Relaxed structures: amorphous SiO2/HfO2 with an oxide layer of 50% In and 50% P

Each slab has the added oxide between SiO2 below and HfO2 above. Learned potentials melted, quenched and relaxed it. DFT then relaxed only its middle, for up to 12 steps.

A slab (Hf24In4O112P4Si24), relaxed in r2SCAN:
168
Lattice="10.5 0 0 0 10.5 0 0 0 30" pbc="T T F"
O 5.556 5.339 5.46
O 2.915 6.08 5.487
O 3.831 10.454 5.5
O 4.749 7.971 5.581
O 6.627 9.704 5.604
O 1.243 9.675 5.734
O 7.293 3.114 6.012
Si 4.431 6.442 5.966
O 9.223 9.119 6.002
Si 5.069 9.499 6.039
O 1.045 4.351 6.121
O 0.517 7.113 6.119
Si 2.395 0.167 6.298
O 1.891 1.73 6.353
O 9.864 2.401 6.424
Si 1.555 5.878 6.377
Si 6.113 4.17 6.459
Si 0.204 8.68 6.511
Si 7.862 9.688 6.68
Si 0.844 2.901 6.857
O 4.822 3.277 6.931
Si 8.362 2.306 6.99
O 8.015 0.734 7.169
O 4.457 6.346 7.58
O 5.171 9.845 7.638
O 6.718 4.893 7.797
O 2.683 10.059 7.785
O 7.599 8.615 7.895
O 1.917 5.953 7.958
O 0.293 8.938 8.118
Si 4.509 2.993 8.511
O 8.348 3.036 8.461
O 0.941 3.118 8.471
Si 3.371 5.82 8.643
Si 4.021 10.445 8.62
O 3.85 1.557 8.71
Si 7.117 3.914 9.041
O 3.652 4.265 9.06
O 5.892 2.913 9.34
Si 7.754 8.708 9.506
Si 0.221 8.312 9.622
O 10.471 6.728 9.836
O 7.16 7.279 9.942
Si 0.451 3.094 10
O 3.667 6.543 10.082
O 9.279 8.933 10.084
O 3.692 9.947 10.109
O 6.94 9.91 10.221
O 10.02 1.804 10.312
O 7.408 4.712 10.378
O 10.117 4.355 10.545
O 1.562 8.582 10.501
O 1.822 3.018 10.826
Si 7.228 6.151 11.065
Si 10.224 5.828 11.175
Si 2.429 9.811 11.173
O 1.108 0.235 11.486
Si 4.145 6.081 11.574
Si 10.154 0.937 11.668
O 8.708 6.299 11.832
Si 7.194 10.136 11.835
O 3.709 4.561 11.879
O 5.802 6.151 11.871
O 8.711 0.283 12.019
O 3.834 1.971 12.042
Si 2.846 3.224 12.027
O 0.774 5.992 12.349
O 5.929 0.473 12.364
O 3.338 9.953 12.529
O 7.255 8.71 12.578
O 3.573 7.035 12.735
Si 4.399 0.691 12.892
O 10.381 1.902 12.961
O 1.934 3.308 13.404
In 8.889 7.954 13.462
O 0.279 8.463 13.651
P 0.733 2.533 14.08
Hf 1.458 6.961 14.072
O 4.424 1.042 14.436
O 7.773 6.677 14.546
Hf 4.766 7.021 14.494
O 10.295 3.481 14.753
O 3.392 5.299 14.809
O 1.365 1.486 14.974
O 2.96 7.845 15.134
O 0.378 6.159 15.442
O 5.424 8.543 15.37
O 5.905 5.754 15.725
In 3.23 1.805 15.849
P 7.41 6.014 15.886
O 8.216 4.734 16.125
P 3.124 4.869 16.245
O 1.808 4.131 16.42
Hf 10.235 4.533 16.546
O 4.086 3.662 16.687
In 3.901 8.852 16.74
O 3.345 0.256 17.122
O 7.748 6.938 17.076
O 3.262 6.085 17.158
O 10.38 2.9 17.705
O 10.091 5.575 18.416
O 5.012 8.241 18.529
O 10.266 8.474 18.504
O 2.553 8.603 18.716
O 5.036 1.835 18.765
Hf 8.863 7.178 18.758
O 8.892 0.988 18.933
O 2.291 2.252 18.935
Hf 3.83 3.51 18.866
O 5 5.228 18.861
O 7.789 9.118 18.974
In 3.222 0.279 19.177
Hf 3.432 6.784 19.17
Hf 0.284 1.999 19.333
O 2.402 4.875 19.404
P 8.428 10.303 19.733
O 1.284 0.166 19.934
O 7.25 3.546 20.146
O 7.237 6.882 20.061
Hf 0.852 8.706 20.098
Hf 0.619 5.325 20.238
Hf 5.95 8.649 20.184
Hf 6.151 1.956 20.353
Hf 6.21 5.215 20.382
O 1.907 6.985 20.517
O 7.175 0.149 20.594
O 10.301 3.477 20.595
O 9.852 6.941 20.674
O 9.531 9.911 20.71
O 4.62 10.282 20.664
O 4.671 3.428 20.774
O 4.722 6.986 20.78
O 0.555 1.672 22.392
O 5.805 1.672 22.39
O 0.557 5.173 22.394
O 5.806 5.174 22.391
O 0.559 8.667 22.396
O 5.807 8.67 22.392
O 3.279 1.681 22.585
O 8.528 1.671 22.584
O 3.277 5.183 22.587
O 8.529 5.175 22.588
O 3.279 8.678 22.587
O 8.53 8.672 22.587
Hf 4.394 3.431 22.873
Hf 9.644 3.424 22.874
Hf 4.396 6.929 22.876
Hf 9.648 6.924 22.879
Hf 4.394 10.428 22.873
Hf 9.645 10.423 22.874
Hf 1.808 1.679 23.976
Hf 7.056 1.672 23.974
Hf 1.808 5.179 23.979
Hf 7.059 5.173 23.977
Hf 1.811 8.677 23.98
Hf 7.06 8.672 23.977
O 0.512 3.429 24.349
O 5.762 3.427 24.348
O 5.767 6.924 24.35
O 0.513 10.429 24.349
O 5.761 10.427 24.348
O 2.955 3.43 24.4
O 8.204 3.421 24.397
O 0.517 6.923 24.355
O 2.96 6.931 24.406
O 8.209 6.924 24.404
O 2.954 10.43 24.398
O 8.204 10.422 24.398

A slab (Hf24In4O112P4Si24), relaxed in r2SCAN:
168
Lattice="10.5 0 0 0 10.5 0 0 0 30" pbc="T T F"
O 7.792 6.409 5.421
O 9.318 0.576 5.534
O 5.131 6.697 5.529
O 4.4 3.028 5.611
O 6.5 4.325 5.574
O 0.735 9.336 5.559
O 9.634 3.344 5.705
O 1.735 3.892 5.796
O 2.828 7.731 5.818
O 7.236 1.981 5.86
O 10.344 5.91 5.912
Si 6.416 5.857 5.996
Si 8.843 1.992 6.195
Si 5.953 2.95 6.176
O 9.013 8.357 6.174
Si 0.259 4.372 6.315
Si 9.833 9.723 6.271
Si 9.035 6.769 6.376
Si 2.049 9.017 6.416
Si 3.193 3.701 6.524
O 2.794 10.474 6.523
Si 3.943 6.858 6.631
O 3.531 5.275 7.005
O 3.059 2.506 7.646
O 6.294 5.914 7.625
O 9.304 1.963 7.764
O 5.747 2.725 7.765
Si 2.815 0.906 7.876
O 0.318 4.396 7.943
O 8.743 6.346 7.949
O 4.352 7.884 7.868
O 1.593 8.544 7.899
O 9.842 10.011 7.871
Si 10.226 0.905 8.598
O 1.346 0.961 8.567
Si 7.461 5.685 8.727
O 3.918 0.04 8.761
O 7.516 4.09 9.044
Si 4.185 8.945 9.12
Si 6.304 3.042 9.241
O 1.287 6.362 9.413
Si 1.5 7.964 9.401
Si 0.515 4.931 9.476
O 5.569 8.946 9.923
O 2.949 8.375 10.035
O 9.731 1.019 10.099
O 6.781 1.77 10.118
O 5.157 3.764 10.13
O 7.478 6.444 10.141
O 0.27 8.692 10.138
O 1.386 3.801 10.234
O 9.685 5.113 10.442
O 8.093 9.094 10.67
Si 9.593 8.803 11.24
Si 6.551 9.029 11.193
Si 8.646 6.065 11.255
Si 9.89 1.085 11.702
Si 6.896 1.465 11.722
Si 1.686 3.241 11.736
Si 4.788 3.657 11.7
O 3.319 3.006 11.796
O 9.453 7.322 11.885
O 0.744 1.915 12.013
O 6.345 10.46 11.975
O 6.196 7.733 12.125
O 8.437 1.678 12.211
O 9.999 10.036 12.219
O 5.088 5.127 12.367
O 5.885 2.607 12.468
O 7.697 5.522 12.466
Si 6.259 6.24 12.808
O 1.344 4.284 12.869
O 2.26 6.469 14.389
O 5.937 6.524 14.366
O 3.55 3.433 14.76
Hf 1.709 4.694 14.765
In 3.968 7.329 14.816
Hf 5.824 3.078 14.935
O 7.628 4.026 15.005
O 10.148 4.641 15.048
O 4.51 9.279 14.968
O 6.459 1.398 15.299
P 8.803 4.707 15.77
O 8.395 6.178 15.948
O 3.688 0.881 15.987
O 7.429 8.984 16.153
P 4.039 9.93 16.293
O 9.337 1.137 16.413
O 1.161 2.177 16.386
Hf 6.771 7.252 16.413
Hf 3.159 2.711 16.673
O 4.646 6.734 16.658
O 5.205 3.438 16.786
O 2.4 4.651 16.787
O 2.82 9.156 16.797
In 7.386 0.4 16.903
O 8.946 4.068 17.14
P 0.139 1.308 17.152
O 5.175 9.883 17.36
O 0.747 10.492 17.579
Hf 3.199 6.134 18.002
O 1.349 6.987 18.143
O 7.235 2.069 18.364
O 6.717 7.158 18.375
O 10.367 2.1 18.518
O 3.743 2.157 18.55
Hf 1.73 8.962 18.666
Hf 5.603 3.169 18.804
O 10.041 8.434 18.818
O 3.622 7.998 18.925
O 4.523 5.02 19.031
O 7.666 9.518 19.036
Hf 8.729 3.499 19.088
Hf 5.463 8.727 19.259
O 6.983 4.352 19.627
P 8.966 9.086 19.709
O 9.303 5.369 19.765
O 1.967 0.104 19.91
O 2.014 5.291 19.89
Hf 0.482 6.522 19.997
O 4.99 10.372 20.18
In 7.319 6.299 20.269
Hf 3.613 1.213 20.387
O 9.574 10.279 20.416
Hf 0.332 1.349 20.453
O 1.55 8.024 20.698
O 9.254 2.608 20.798
O 4.965 2.834 20.778
O 5.641 7.55 20.843
O 8.742 7.93 20.759
O 1.955 2.502 20.918
In 3.712 4.895 20.901
O 0.184 1.229 22.503
O 3.682 1.23 22.503
O 7.183 1.231 22.505
O 0.184 6.481 22.495
O 3.685 6.482 22.495
O 7.186 6.482 22.497
O 0.185 3.756 22.693
O 3.681 3.756 22.69
O 7.183 3.758 22.693
O 0.184 9.008 22.693
O 3.689 9.009 22.692
O 7.187 9.01 22.689
Hf 1.932 2.639 22.985
Hf 5.432 2.642 22.982
Hf 8.933 2.641 22.984
Hf 1.937 7.893 22.976
Hf 5.437 7.893 22.976
Hf 8.935 7.892 22.979
Hf 0.185 5.229 24.08
Hf 3.683 5.229 24.078
Hf 7.184 5.229 24.08
Hf 0.185 10.476 24.087
Hf 3.687 10.476 24.086
Hf 7.186 10.477 24.086
O 1.933 6.522 24.448
O 1.932 1.269 24.461
O 5.43 1.274 24.459
O 8.936 1.272 24.459
O 1.935 4.079 24.51
O 5.432 4.083 24.504
O 8.933 4.081 24.508
O 5.434 6.524 24.45
O 8.937 6.522 24.452
O 1.937 9.327 24.506
O 5.439 9.33 24.508
O 8.933 9.328 24.511

A slab (Hf24In4O112P4Si24), relaxed in r2SCAN:
168
Lattice="10.5 0 0 0 10.5 0 0 0 30" pbc="T T F"
O 3.676 7.601 5.35
O 3.082 10.198 5.484
O 2.122 2.226 5.646
O 2.661 4.949 5.64
O 5.307 5.463 5.565
O 0.123 4.007 5.842
Si 3.829 6.07 5.947
O 5.762 9.239 5.857
Si 4.127 9.036 6.029
O 0.396 0.261 6.074
O 7.866 4.524 6.099
O 7.292 7.121 6.09
Si 1.979 0.696 6.222
O 8.884 2.026 6.2
Si 1.704 3.715 6.203
O 8.358 9.813 6.154
Si 6.698 5.622 6.446
Si 9.169 3.607 6.524
Si 7.172 8.71 6.523
Si 9.377 0.523 6.652
O 3.804 6.419 7.53
O 4.008 9.13 7.646
O 2.336 0.606 7.817
O 1.901 3.538 7.806
O 6.119 5.39 7.998
O 9.402 3.874 8.109
O 7.287 8.563 8.156
O 9.405 0.626 8.279
O 8.967 6.445 8.393
Si 3.455 10.267 8.641
Si 4.685 5.792 8.721
Si 9.754 5.168 9.014
O 0.86 5.498 9.066
Si 8.414 7.812 9.067
O 4.608 0.813 9.164
Si 2.041 4.367 9.183
O 3.632 4.708 9.344
O 9.694 8.779 9.289
Si 9.61 10.355 9.67
O 2.823 9.458 9.883
O 5.037 6.749 9.967
O 0.439 0.317 10.447
O 1.631 3.617 10.549
O 7.777 7.543 10.504
O 9.295 4.95 10.553
O 8.392 0.094 10.741
Si 4.756 1.078 10.756
O 6.099 1.9 11.061
O 3.496 1.97 11.145
Si 3.213 9.284 11.448
Si 4.753 6.811 11.566
O 4.585 10.181 11.599
Si 2.303 2.814 11.773
O 3.445 7.726 11.817
Si 0.782 0.358 12.043
Si 8.829 4.843 12.081
Si 7.521 7.579 12.087
O 7.805 3.611 12.175
O 4.716 5.318 12.159
O 5.946 7.541 12.341
O 1.971 9.806 12.331
O 1.194 1.858 12.398
Si 8.418 10.449 12.372
Si 6.746 2.431 12.451
O 8.224 6.23 12.656
O 8.005 8.943 12.791
O 9.947 0.051 12.89
O 2.922 3.708 12.956
O 7.512 1.12 13.053
O 10.12 4.545 13.065
O 5.544 3.08 13.341
Si 4.398 4.232 13.302
P 10.365 4.265 14.58
O 0.891 3.188 14.696
O 4.304 4.941 14.76
O 2.784 0.78 14.925
O 8.949 3.701 15.068
O 0.157 5.548 15.334
O 5.274 0.534 15.362
P 3.855 0.315 15.916
O 0.322 0.586 16.003
P 3.654 5.017 16.181
O 2.806 6.279 16.234
Hf 1.591 1.945 16.267
O 8.214 1.748 16.478
O 2.737 3.806 16.487
O 3.704 9.412 16.499
P 8.795 3.16 16.593
In 9.383 9.987 16.697
O 0.164 8.31 17.029
In 6.404 0.728 17.058
O 3.62 1.365 17.074
O 10.271 3.15 17.066
Hf 0.899 6.542 17.059
O 7.499 9.441 17.099
O 4.729 4.856 17.226
O 7.89 4.135 17.29
O 1.8 2.192 18.407
O 5.744 2.204 18.378
Hf 3.845 3.231 18.478
O 10.455 5.536 18.504
In 3.798 8.807 18.574
O 2.015 7.375 18.666
O 5.524 7.574 18.848
O 5.588 10.139 18.767
O 9.419 10.373 18.826
O 2.03 9.958 18.886
O 9.02 7.756 18.969
Hf 0.434 3.513 19.188
In 7.115 3.523 19.246
Hf 7.228 8.73 19.157
O 9.079 2.747 19.287
O 2.42 4.493 19.322
Hf 0.33 8.823 19.256
O 5.155 4.402 19.701
O 3.805 2.035 20.198
Hf 2.13 0.823 20.347
Hf 5.513 0.873 20.384
Hf 9.111 1.075 20.447
Hf 1.958 6.145 20.364
Hf 5.622 6.208 20.393
Hf 9.139 6.269 20.395
O 7.189 1.942 20.689
O 0.512 2.052 20.658
O 7.568 4.886 20.736
O 7.332 7.322 20.672
O 0.354 7.397 20.726
O 3.774 6.753 20.756
O 7.377 9.977 20.753
O 0.268 4.784 20.882
O 0.355 10.043 20.894
O 3.868 10.019 20.855
O 2.112 0.631 22.503
O 5.612 0.634 22.497
O 9.103 0.633 22.499
O 2.114 5.883 22.507
O 5.616 5.885 22.509
O 9.105 5.884 22.511
O 2.116 3.354 22.696
O 5.613 3.357 22.701
O 9.111 3.357 22.699
O 2.115 8.604 22.698
O 5.617 8.603 22.702
O 9.114 8.603 22.699
Hf 0.364 4.47 22.988
Hf 3.865 4.47 22.989
Hf 7.362 4.473 22.992
Hf 0.363 9.718 22.984
Hf 3.867 9.717 22.983
Hf 7.364 9.719 22.983
Hf 2.114 1.881 24.086
Hf 5.612 1.879 24.086
Hf 9.11 1.883 24.085
Hf 2.115 7.133 24.09
Hf 5.616 7.132 24.095
Hf 9.113 7.134 24.095
O 0.356 0.586 24.455
O 3.866 0.584 24.456
O 7.359 0.586 24.457
O 0.365 3.027 24.508
O 3.861 3.026 24.515
O 7.362 3.028 24.515
O 0.365 5.836 24.462
O 3.864 5.836 24.465
O 7.361 5.837 24.473
O 0.365 8.279 24.513
O 3.865 8.278 24.513
O 7.367 8.281 24.517

A slab (Hf24In4O112P4Si24), relaxed in r2SCAN:
168
Lattice="10.5 0 0 0 10.5 0 0 0 30" pbc="T T F"
O 2.317 4.683 5.417
O 4.77 3.497 5.611
O 10.159 4.002 5.58
O 4.715 6.122 5.688
O 7.372 3.883 5.97
Si 3.841 4.795 6.01
O 1.594 2.268 6.191
Si 1.159 3.825 6.206
O 6.919 7.622 6.222
O 6.469 1.469 6.443
Si 6.066 3.047 6.494
Si 8.874 3.632 6.531
O 2.811 0.039 6.564
O 8.157 9.908 6.564
Si 5.41 7.195 6.698
O 8.982 2.022 6.825
O 4.389 8.449 6.766
O 9.612 7.793 6.978
Si 7.846 0.887 7.12
Si 8.081 8.376 7.106
Si 2.26 1.358 7.34
Si 3.17 9.232 7.457
O 3.602 4.779 7.609
O 1.856 8.238 7.623
O 1.033 4.197 7.793
O 8.996 4.578 7.854
O 5.712 3.369 8.066
Si 0.318 7.854 8.099
O 3.384 2.216 8.152
O 5.585 6.609 8.213
O 1.217 0.791 8.443
Si 4.162 3.597 8.551
O 7.768 0.681 8.706
Si 10.361 4.846 8.707
O 7.567 8.204 8.665
O 3.718 9.927 8.833
O 0.245 6.421 8.873
O 10.392 9.069 9.075
Si 6.487 7.228 9.428
O 5.483 1.31 9.556
Si 0.462 10.457 9.616
Si 4.221 0.453 9.992
Si 7.031 1.305 9.996
O 4.048 4.091 10.053
O 10.457 4.109 10.161
O 9.719 0.679 10.342
O 7.231 6.132 10.409
O 5.441 7.948 10.458
O 3.136 1.512 10.583
O 7.529 2.71 10.581
O 1.443 10.174 10.884
O 7.291 0.161 11.124
O 4.68 10.24 11.366
Si 3.63 4.609 11.501
Si 8.846 0.014 11.56
Si 2.049 0.971 11.648
Si 0.681 3.77 11.595
O 2.05 4.594 11.743
O 4.08 6.12 11.738
O 1.03 2.192 11.806
Si 4.957 7.45 11.941
Si 7.423 6.08 12.037
O 9.152 9.071 12.141
In 8.495 2.906 12.353
O 8.887 6.309 12.522
O 4.413 3.631 12.563
O 6.967 4.525 12.657
O 6.309 7.029 12.741
O 10.133 4.055 12.784
O 9.048 1.009 12.868
O 4.136 8.444 12.927
Si 4.135 10.058 12.856
O 2.759 0.403 13
Si 5.727 3.792 13.45
O 6.439 2.332 13.8
O 5.159 0.197 13.96
In 8.986 9.602 14.122
In 9.635 6.095 14.387
O 0.825 7.185 14.717
O 0.436 9.717 14.699
P 6.161 1.039 14.765
O 5.351 4.601 14.771
O 7.445 0.311 14.995
O 8.506 7.807 15.085
P 1.073 8.529 15.424
O 9.147 4.38 15.467
O 2.588 8.727 15.5
O 5.537 1.614 16.008
O 3.94 6.19 16.096
P 5.021 5.155 16.196
O 5.503 8.894 16.256
In 7.169 7.884 16.565
O 6.357 5.792 16.69
P 9.697 4.208 16.904
O 0.515 8.532 16.877
Hf 3.873 8.2 17.008
O 0.019 2.922 17.112
O 4.745 3.994 17.128
O 0.11 5.434 17.154
O 8.534 4.19 17.913
Hf 5.755 2.196 18.034
O 3.244 9.63 18.243
O 7.034 0.79 18.405
O 7.734 7.233 18.43
O 2.384 7.248 18.523
O 5 7.303 18.548
O 2.282 3.929 18.643
Hf 0.954 8.995 18.806
O 1.352 0.51 18.915
Hf 1.107 5.653 18.944
Hf 6.291 5.763 18.889
Hf 0.811 2.408 18.999
O 6.486 3.733 19.044
O 4.335 1.942 19.374
O 9.54 9.481 19.397
O 0.019 7.199 19.635
O 9.511 1.89 19.683
O 10.391 4.242 19.798
Hf 3.299 0.169 20.034
Hf 8.134 0.386 20.016
Hf 8.438 3.663 20.055
Hf 8.657 7.664 20.145
Hf 3.505 3.848 20.222
O 4.757 5.494 20.232
Hf 3.703 7.469 20.185
O 7.646 5.694 20.485
O 4.552 9.227 20.501
O 2.017 9.008 20.601
O 2.136 2.235 20.665
O 2.259 5.582 20.665
O 7.367 9.111 20.691
O 7.285 2.108 20.76
O 3.312 0.363 22.287
O 8.563 0.356 22.295
O 3.31 3.865 22.291
O 8.561 3.862 22.295
O 3.305 7.372 22.289
O 8.557 7.361 22.294
O 0.786 0.364 22.482
O 6.037 0.363 22.488
O 0.784 3.865 22.483
O 6.037 3.863 22.489
O 0.781 7.366 22.483
O 6.032 7.363 22.486
Hf 1.902 2.114 22.773
Hf 7.152 2.112 22.781
Hf 1.899 5.617 22.774
Hf 7.149 5.615 22.779
Hf 1.901 9.115 22.771
Hf 7.15 9.113 22.779
Hf 4.565 0.362 23.873
Hf 9.82 0.36 23.875
Hf 4.565 3.862 23.876
Hf 9.817 3.862 23.876
Hf 4.562 7.365 23.874
Hf 9.815 7.363 23.875
O 3.273 2.116 24.244
O 3.27 5.619 24.245
O 8.523 5.615 24.249
O 3.272 9.119 24.245
O 0.466 2.112 24.296
O 5.714 2.112 24.301
O 8.526 2.115 24.25
O 0.464 5.614 24.298
O 5.71 5.614 24.302
O 0.466 9.114 24.298
O 5.713 9.111 24.301
O 8.523 9.112 24.252

A slab (Hf24In4O112P4Si24), relaxed in r2SCAN:
168
Lattice="10.5 0 0 0 10.5 0 0 0 30" pbc="T T F"
O 1.498 8.148 5.358
O 4.139 8.991 5.487
O 9.318 9.075 5.46
O 6.758 9.815 5.727
O 3.448 6.298 5.778
Si 2.994 7.885 5.961
Si 0.307 8.926 6.149
O 0.81 10.486 6.252
Si 5.265 9.789 6.413
Si 8.231 9.89 6.386
O 5.073 0.924 6.588
O 8.931 0.849 6.777
O 4.364 3.748 6.818
O 0.397 2.699 7.03
Si 3.603 5.219 7.038
Si 0.012 1.104 7.14
Si 4.455 2.186 7.425
O 2.082 4.79 7.469
O 2.952 1.601 7.623
O 2.825 8.132 7.568
O 10.45 8.149 7.567
O 5.263 8.869 7.791
O 8.076 9.159 7.819
Si 1.056 3.74 8.139
O 4.382 6.175 8.146
O 8.307 6.559 8.238
Si 4.171 7.804 8.427
Si 9.045 8.014 8.397
O 0.596 0.721 8.639
O 5.297 2.321 8.824
O 6.665 4.502 8.939
O 10.365 4.466 8.945
Si 2.056 1.378 8.957
O 1.765 2.918 9.36
Si 7.453 5.851 9.393
Si 5.684 3.536 9.792
O 6.422 6.938 9.956
O 3.798 8.002 10.016
O 9.186 8.215 9.994
O 2.995 0.654 10.067
O 4.386 4.288 10.358
Si 9.952 4.682 10.483
O 8.502 5.383 10.55
In 4.975 6.089 11.043
O 6.534 3.039 11.1
O 0.579 5.56 11.209
O 5.396 0.175 11.415
O 9.855 3.351 11.387
Si 3.784 0.47 11.475
O 1.516 7.878 11.498
Si 3.086 8.162 11.541
Si 8.898 8.533 11.543
O 9.682 9.928 11.82
O 7.325 8.816 12.011
O 3.2 9.637 12.142
Si 0.616 6.773 12.255
O 3.476 1.736 12.425
O 3.894 7.079 12.421
O 9.621 7.387 12.462
Si 6.479 10.142 12.514
Si 6.594 3.706 12.561
O 6.26 5.322 12.618
O 7.619 0.767 12.724
Si 9.158 0.344 13.024
Si 9.561 3.173 12.963
O 10.031 1.648 13.222
O 7.988 3.429 13.27
O 5.395 3.197 13.533
Si 3.861 2.715 13.623
O 2.834 3.972 13.643
O 1.369 6.277 13.602
O 5.707 10.106 13.981
O 10.29 3.981 14.129
In 5.465 5.894 14.442
O 9.208 9.974 14.392
Si 2.182 5.215 14.497
O 5.871 7.816 14.559
O 3.981 1.959 15.085
P 5.266 9.09 15.128
O 3.56 5.839 15.242
O 3.773 9.137 15.32
O 1.623 2.142 15.476
O 0.88 9.989 15.629
O 7.037 5.522 15.82
P 9.912 10.284 15.763
O 1.397 4.875 15.878
Hf 0.017 3.188 15.985
O 9.628 1.272 16.086
P 2.939 2.072 16.23
O 5.961 9.36 16.476
O 9.198 9.307 16.694
O 8.663 3.853 16.848
P 7.264 4.508 16.902
O 6.11 3.505 16.978
In 2.379 9.462 17.023
O 3.199 3.336 17.07
O 3.013 0.925 17.194
O 1.845 7.554 17.172
Hf 2.84 5.991 17.281
O 0.481 2.971 18.011
O 4.534 7.051 18.096
O 7.272 5.016 18.411
Hf 5.805 8.64 18.401
O 1.353 5.263 18.534
O 7.592 7.492 18.45
O 0.511 9.72 18.614
Hf 9.151 8.828 18.651
O 4.063 9.639 18.693
O 7.491 10.024 18.697
O 3.899 4.828 18.901
Hf 5.601 3.568 19.004
In 9.197 3.288 19.078
Hf 2.289 3.369 19.055
O 7.196 2.436 19.449
O 4.287 2.259 19.509
O 9.607 7.168 19.884
O 1.986 1.628 19.96
Hf 7.683 6.261 20.091
Hf 3.834 0.401 20.202
O 9.506 1.626 20.192
Hf 0.564 0.3 20.259
Hf 7.625 0.657 20.299
Hf 0.819 6.082 20.269
Hf 4.276 6.337 20.254
O 5.936 7.451 20.34
O 2.464 7.104 20.36
O 9.22 4.741 20.565
O 5.869 4.795 20.635
O 9.188 9.715 20.674
O 5.76 10.273 20.709
O 2.042 4.388 20.785
O 2.272 9.789 20.833
O 4.02 0.546 22.371
O 7.54 0.548 22.376
O 0.535 0.554 22.377
O 0.537 5.803 22.371
O 4.037 5.799 22.374
O 7.518 5.802 22.376
O 0.53 3.28 22.574
O 4.029 3.27 22.558
O 7.525 3.276 22.564
O 0.535 8.526 22.563
O 4.033 8.522 22.566
O 7.537 8.526 22.573
Hf 2.283 4.393 22.855
Hf 5.775 4.395 22.859
Hf 9.278 4.391 22.857
Hf 2.284 9.643 22.857
Hf 5.783 9.637 22.855
Hf 9.287 9.645 22.863
Hf 0.531 1.807 23.96
Hf 4.027 1.806 23.952
Hf 7.528 1.809 23.954
Hf 0.535 7.059 23.954
Hf 4.032 7.055 23.958
Hf 7.532 7.055 23.96
O 2.279 0.515 24.332
O 5.778 0.515 24.319
O 9.285 0.517 24.334
O 2.285 5.766 24.326
O 5.777 5.763 24.337
O 9.28 5.766 24.323
O 2.285 2.958 24.383
O 5.775 2.956 24.383
O 9.273 2.956 24.382
O 2.282 8.208 24.384
O 5.782 8.205 24.385
O 9.287 8.205 24.386
